Relaxed structures: P-6m2 MoP(0001) on Cmcm KCuO2(110)

4 cells of MoP(0001) on 1 of KCuO2(110), with [10-10] along [001]; the film is strained by −3.3% and −4.3% in the plane and +2.4% along its normal. The learned potential PET-MAD placed the film on the substrate, for up to three pairs of terminations. DFT then relaxed up to 6 Å on each side of the interface, with the rest of the substrate held and the rest of the film rigid, and the same atoms of each slab alone.

The interface (12 Cu, 12 K, 16 Mo, 24 O and 16 P atoms), relaxed in r2SCAN+rVV10:
80
Lattice="5.4063 0 0 0 6.1815 0 0 0 50.4" pbc="T T F"
K 4.056 0.856 7.55
O 0.019 5.05 8.44
O 2.691 5.05 8.444
Cu 1.355 3.853 8.685
Cu 4.058 3.885 8.689
O 2.718 2.685 8.978
O 5.395 2.684 8.972
K 1.352 0.643 9.997
K 4.056 2.689 11.563
O 0.025 0.595 12.419
O 2.678 0.595 12.419
Cu 4.055 5.657 12.834
Cu 1.352 5.602 12.855
O 2.729 4.483 13.27
O 5.381 4.483 13.27
K 1.352 2.365 14.056
K 4.055 4.209 15.665
O 0.025 2.091 16.451
O 2.678 2.091 16.451
Cu 1.352 0.916 16.887
Cu 4.055 0.972 16.866
O 2.729 5.979 17.302
O 5.381 5.979 17.302
K 1.352 3.862 18.088
K 4.055 5.705 19.698
O 0.025 3.588 20.483
O 2.678 3.588 20.483
Cu 1.352 2.413 20.919
Cu 4.055 2.468 20.899
O 2.729 1.294 21.335
O 5.381 1.294 21.335
K 1.352 5.358 22.12
K 4.055 1.02 23.73
O 0.025 5.084 24.516
O 2.678 5.084 24.516
Cu 4.055 3.965 24.931
Cu 1.352 3.909 24.952
O 2.728 2.831 25.512
O 5.382 2.831 25.53
K 1.36 0.682 25.788
K 4.041 2.284 27.752
K 1.334 3.439 28.011
O 2.152 0.617 28.185
Cu 3.393 5.99 29.228
Cu 0.844 6.13 29.211
O 0.048 2.189 30.093
O 4.882 5.295 30.089
O 2.745 3.553 30.16
Mo 4.394 3.417 31.421
Mo 4.715 0.729 31.51
Mo 1.662 2.332 31.466
Mo 1.944 5.04 31.504
P 0.998 0.552 33.031
P 3.687 5.228 32.999
P 3.571 2.066 33.085
P 0.876 3.714 33.082
Mo 4.555 0.563 34.708
Mo 1.824 2.127 34.711
Mo 4.522 3.661 34.703
Mo 1.853 5.209 34.709
P 0.934 0.567 36.338
P 3.637 2.109 36.339
P 0.93 3.672 36.341
P 3.639 5.214 36.341
Mo 4.542 0.573 37.965
Mo 1.838 2.118 37.965
Mo 4.542 3.663 37.965
Mo 1.838 5.209 37.965
P 0.933 0.572 39.608
P 3.636 2.118 39.608
P 0.933 3.663 39.608
P 3.636 5.208 39.608
Mo 4.541 0.569 41.214
Mo 1.838 2.114 41.214
Mo 4.541 3.659 41.214
Mo 1.838 5.205 41.214
P 0.931 0.569 42.873
P 3.634 2.114 42.873
P 0.931 3.659 42.873
P 3.634 5.205 42.873

The strained slab of P-6m2 MoP(0001) alone (16 Mo and 16 P atoms), relaxed in r2SCAN+rVV10:
32
Lattice="5.4063 0 0 0 6.1815 0 0 0 25.6" pbc="T T F"
Mo 4.555 0.575 7.126
Mo 1.852 2.12 7.126
Mo 4.555 3.666 7.126
Mo 1.852 5.211 7.126
P 0.94 0.575 8.579
P 3.643 2.12 8.579
P 0.94 3.666 8.579
P 3.643 5.211 8.579
Mo 4.549 0.575 10.285
Mo 1.846 2.12 10.285
Mo 4.549 3.666 10.285
Mo 1.846 5.211 10.285
P 0.942 0.575 11.903
P 3.645 2.12 11.903
P 0.942 3.666 11.903
P 3.645 5.211 11.903
Mo 4.551 0.575 13.544
Mo 1.848 2.12 13.544
Mo 4.551 3.666 13.544
Mo 1.848 5.211 13.544
P 0.942 0.574 15.187
P 3.645 2.12 15.187
P 0.942 3.665 15.187
P 3.645 5.21 15.187
Mo 4.55 0.571 16.793
Mo 1.847 2.116 16.793
Mo 4.55 3.662 16.793
Mo 1.847 5.207 16.793
P 0.94 0.571 18.452
P 3.643 2.116 18.452
P 0.94 3.662 18.452
P 3.643 5.207 18.452
